Relaxed structures: CsKGeCl6

In CsKGeCl6, every Cs atom was replaced by Li, Ag or Tl. Each began in the structure of CsKGeCl6, and the atoms and the lattice relaxed within its symmetry.

CsKGeCl6 (F-43m), relaxed in HSE06 (our DFT code):
{"group": "F-43m", "cell": {"a": 10.241}, "sites": [["Cl", "24f", 0, 0, 0.225], ["Cs", "4d", 0.25, 0.25, 0.75], ["Ge", "4a", 0, 0, 0], ["K", "4c", 0.25, 0.25, 0.25]]}

CsKGeCl6 (F-43m), relaxed in PBEsol (GPAW):
{"group": "F-43m", "cell": {"a": 9.962}, "sites": [["Cl", "24f", 0, 0, 0.2319], ["Cs", "4d", 0.25, 0.25, 0.75], ["Ge", "4a", 0, 0, 0], ["K", "4c", 0.25, 0.25, 0.25]]}

CsKGeCl6 (F-43m), relaxed in LDA+SOC (our DFT code):
{"group": "F-43m", "cell": {"a": 9.668}, "sites": [["Cl", "24f", 0, 0, 0.2372], ["Cs", "4d", 0.25, 0.25, 0.75], ["Ge", "4a", 0, 0, 0], ["K", "4c", 0.25, 0.25, 0.25]]}

CsKGeCl6 (F-43m), relaxed in r2SCAN+rVV10 (our DFT code):
{"group": "F-43m", "cell": {"a": 9.92}, "sites": [["Cl", "24f", 0, 0, 0.2329], ["Cs", "4d", 0.25, 0.25, 0.75], ["Ge", "4a", 0, 0, 0], ["K", "4c", 0.25, 0.25, 0.25]]}

CsKGeCl6 (F-43m), relaxed in r2SCANh (VASP):
{"group": "F-43m", "cell": {"a": 10.07}, "sites": [["Cl", "24f", 0, 0, 0.2288], ["Cs", "4d", 0.25, 0.25, 0.75], ["Ge", "4a", 0, 0, 0], ["K", "4c", 0.25, 0.25, 0.25]]}

CsKGeCl6 (F-43m), relaxed in vdW-DF (SIESTA):
{"group": "F-43m", "cell": {"a": 10.18}, "sites": [["Cl", "24f", 0, 0, 0.2359], ["Cs", "4c", 0.25, 0.25, 0.25], ["Ge", "4a", 0, 0, 0], ["K", "4d", 0.25, 0.25, 0.75]]}

KLiGeCl6 (F-43m), unstable to distortion according to a learned potential, relaxed in PBEsol (GPAW):
{"group": "F-43m", "cell": {"a": 9.524}, "sites": [["Cl", "24f", 0, 0, 0.2411], ["Ge", "4a", 0, 0, 0], ["K", "4d", 0.25, 0.25, 0.75], ["Li", "4c", 0.25, 0.25, 0.25]]}

KLiGeCl6 (F-43m), unstable to distortion according to a learned potential, relaxed in r2SCAN (our DFT code):
{"group": "F-43m", "cell": {"a": 9.639}, "sites": [["Cl", "24f", 0, 0, 0.2385], ["Ge", "4a", 0, 0, 0], ["K", "4d", 0.25, 0.25, 0.75], ["Li", "4c", 0.25, 0.25, 0.25]]}

KLiGeCl6 (F-43m), unstable to distortion according to a learned potential, relaxed in LDA+SOC (our DFT code):
{"group": "F-43m", "cell": {"a": 9.314}, "sites": [["Cl", "24f", 0, 0, 0.2444], ["Ge", "4a", 0, 0, 0], ["K", "4c", 0.25, 0.25, 0.25], ["Li", "4d", 0.25, 0.25, 0.75]]}

KLiGeCl6 (F-43m), unstable to distortion according to a learned potential, relaxed in r2SCAN+rVV10 (our DFT code):
{"group": "F-43m", "cell": {"a": 9.528}, "sites": [["Cl", "24f", 0, 0, 0.2408], ["Ge", "4a", 0, 0, 0], ["K", "4c", 0.25, 0.25, 0.25], ["Li", "4d", 0.25, 0.25, 0.75]]}

KLiGeCl6 (F-43m), unstable to distortion according to a learned potential, relaxed in r2SCANh (VASP):
{"group": "F-43m", "cell": {"a": 9.599}, "sites": [["Cl", "24f", 0, 0, 0.2385], ["Ge", "4a", 0, 0, 0], ["K", "4d", 0.25, 0.25, 0.75], ["Li", "4c", 0.25, 0.25, 0.25]]}

KLiGeCl6 (F-43m), unstable to distortion according to a learned potential, relaxed in vdW-DF (SIESTA):
{"group": "F-43m", "cell": {"a": 9.779}, "sites": [["Cl", "24f", 0, 0, 0.243], ["Ge", "4a", 0, 0, 0], ["K", "4d", 0.25, 0.25, 0.75], ["Li", "4c", 0.25, 0.25, 0.25]]}

KAgGeCl6 (F-43m), unstable to distortion according to a learned potential, relaxed in PBEsol (GPAW):
{"group": "F-43m", "cell": {"a": 9.43}, "sites": [["Ag", "4d", 0.25, 0.25, 0.75], ["Cl", "24f", 0, 0, 0.2429], ["Ge", "4a", 0, 0, 0], ["K", "4c", 0.25, 0.25, 0.25]]}

KAgGeCl6 (F-43m), unstable to distortion according to a learned potential, relaxed in r2SCAN (our DFT code):
{"group": "F-43m", "cell": {"a": 9.547}, "sites": [["Ag", "4c", 0.25, 0.25, 0.25], ["Cl", "24f", 0, 0, 0.2403], ["Ge", "4a", 0, 0, 0], ["K", "4d", 0.25, 0.25, 0.75]]}

KAgGeCl6 (F-43m), unstable to distortion according to a learned potential, relaxed in LDA+SOC (our DFT code):
{"group": "F-43m", "cell": {"a": 9.218}, "sites": [["Ag", "4d", 0.25, 0.25, 0.75], ["Cl", "24f", 0, 0, 0.2461], ["Ge", "4a", 0, 0, 0], ["K", "4c", 0.25, 0.25, 0.25]]}

KAgGeCl6 (F-43m), unstable to distortion according to a learned potential, relaxed in r2SCAN+rVV10 (our DFT code):
{"group": "F-43m", "cell": {"a": 9.434}, "sites": [["Ag", "4d", 0.25, 0.25, 0.75], ["Cl", "24f", 0, 0, 0.2425], ["Ge", "4a", 0, 0, 0], ["K", "4c", 0.25, 0.25, 0.25]]}

KAgGeCl6 (F-43m), unstable to distortion according to a learned potential, relaxed in r2SCANh (VASP):
{"group": "F-43m", "cell": {"a": 9.526}, "sites": [["Ag", "4c", 0.25, 0.25, 0.25], ["Cl", "24f", 0, 0, 0.2399], ["Ge", "4a", 0, 0, 0], ["K", "4d", 0.25, 0.25, 0.75]]}

KAgGeCl6 (F-43m), unstable to distortion according to a learned potential, relaxed in vdW-DF (SIESTA):
{"group": "F-43m", "cell": {"a": 9.756}, "sites": [["Ag", "4c", 0.25, 0.25, 0.25], ["Cl", "24f", 0, 0, 0.2434], ["Ge", "4a", 0, 0, 0], ["K", "4d", 0.25, 0.25, 0.75]]}

KTlGeCl6 (F-43m), relaxed in PBEsol (GPAW):
{"group": "F-43m", "cell": {"a": 9.661}, "sites": [["Cl", "24f", 0, 0, 0.2384], ["Ge", "4a", 0, 0, 0], ["K", "4d", 0.25, 0.25, 0.75], ["Tl", "4c", 0.25, 0.25, 0.25]]}

KTlGeCl6 (F-43m), relaxed in r2SCAN (our DFT code):
{"group": "F-43m", "cell": {"a": 9.806}, "sites": [["Cl", "24f", 0, 0, 0.2353], ["Ge", "4a", 0, 0, 0], ["K", "4d", 0.25, 0.25, 0.75], ["Tl", "4c", 0.25, 0.25, 0.25]]}

KTlGeCl6 (F-43m), relaxed in LDA+SOC (our DFT code):
{"group": "F-43m", "cell": {"a": 9.409}, "sites": [["Cl", "24f", 0, 0, 0.2429], ["Ge", "4a", 0, 0, 0], ["K", "4d", 0.25, 0.25, 0.75], ["Tl", "4c", 0.25, 0.25, 0.25]]}

KTlGeCl6 (F-43m), relaxed in r2SCAN+rVV10 (our DFT code):
{"group": "F-43m", "cell": {"a": 9.661}, "sites": [["Cl", "24f", 0, 0, 0.2384], ["Ge", "4a", 0, 0, 0], ["K", "4c", 0.25, 0.25, 0.25], ["Tl", "4d", 0.25, 0.25, 0.75]]}

KTlGeCl6 (F-43m), relaxed in r2SCANh (VASP):
{"group": "F-43m", "cell": {"a": 9.78}, "sites": [["Cl", "24f", 0, 0, 0.2349], ["Ge", "4a", 0, 0, 0], ["K", "4d", 0.25, 0.25, 0.75], ["Tl", "4c", 0.25, 0.25, 0.25]]}

KTlGeCl6 (F-43m), relaxed in vdW-DF (SIESTA):
{"group": "F-43m", "cell": {"a": 10.003}, "sites": [["Cl", "24f", 0, 0, 0.2392], ["Ge", "4a", 0, 0, 0], ["K", "4c", 0.25, 0.25, 0.25], ["Tl", "4d", 0.25, 0.25, 0.75]]}

KTlGeCl6 (F-43m), held on the lattice of CsKGeCl6, relaxed in HSE06 (our DFT code):
{"group": "F-43m", "cell": {"a": 10.243}, "sites": [["Cl", "24f", 0, 0, 0.2251], ["Ge", "4a", 0, 0, 0], ["K", "4d", 0.25, 0.25, 0.75], ["Tl", "4c", 0.25, 0.25, 0.25]]}

KTlGeCl6 (F-43m), held on the lattice of CsKGeCl6, relaxed in PBEsol (GPAW):
{"group": "F-43m", "cell": {"a": 9.961}, "sites": [["Cl", "24f", 0, 0, 0.2321], ["Ge", "4a", 0, 0, 0], ["K", "4d", 0.25, 0.25, 0.75], ["Tl", "4c", 0.25, 0.25, 0.25]]}

KTlGeCl6 (F-43m), held on the lattice of CsKGeCl6, relaxed in r2SCAN (our DFT code):
{"group": "F-43m", "cell": {"a": 10.089}, "sites": [["Cl", "24f", 0, 0, 0.2295], ["Ge", "4a", 0, 0, 0], ["K", "4d", 0.25, 0.25, 0.75], ["Tl", "4c", 0.25, 0.25, 0.25]]}

KTlGeCl6 (F-43m), held on the lattice of CsKGeCl6, relaxed in LDA+SOC (our DFT code):
{"group": "F-43m", "cell": {"a": 9.669}, "sites": [["Cl", "24f", 0, 0, 0.2374], ["Ge", "4a", 0, 0, 0], ["K", "4d", 0.25, 0.25, 0.75], ["Tl", "4c", 0.25, 0.25, 0.25]]}

KTlGeCl6 (F-43m), held on the lattice of CsKGeCl6, relaxed in r2SCAN+rVV10 (our DFT code):
{"group": "F-43m", "cell": {"a": 9.92}, "sites": [["Cl", "24f", 0, 0, 0.2331], ["Ge", "4a", 0, 0, 0], ["K", "4c", 0.25, 0.25, 0.25], ["Tl", "4d", 0.25, 0.25, 0.75]]}

KTlGeCl6 (F-43m), held on the lattice of CsKGeCl6, relaxed in r2SCANh (VASP):
{"group": "F-43m", "cell": {"a": 10.066}, "sites": [["Cl", "24f", 0, 0, 0.229], ["Ge", "4a", 0, 0, 0], ["K", "4d", 0.25, 0.25, 0.75], ["Tl", "4c", 0.25, 0.25, 0.25]]}

KTlGeCl6 (F-43m), held on the lattice of CsKGeCl6, relaxed in vdW-DF (SIESTA):
{"group": "F-43m", "cell": {"a": 10.18}, "sites": [["Cl", "24f", 0, 0, 0.2361], ["Ge", "4a", 0, 0, 0], ["K", "4c", 0.25, 0.25, 0.25], ["Tl", "4d", 0.25, 0.25, 0.75]]}
